Relaxed crystal structures

Ba2TeSe3 (Immm), relaxed in r2SCAN+rVV10:
{"group": "Immm", "cell": {"a": 4.34, "b": 5.388, "c": 17.029}, "sites": [["Ba", "4i", 0, 0, 0.3542], ["Te", "2a", 0, 0, 0], ["Se", "2d", 0.5, 0, 0.5], ["Se", "4i", 0, 0, 0.1656]]}
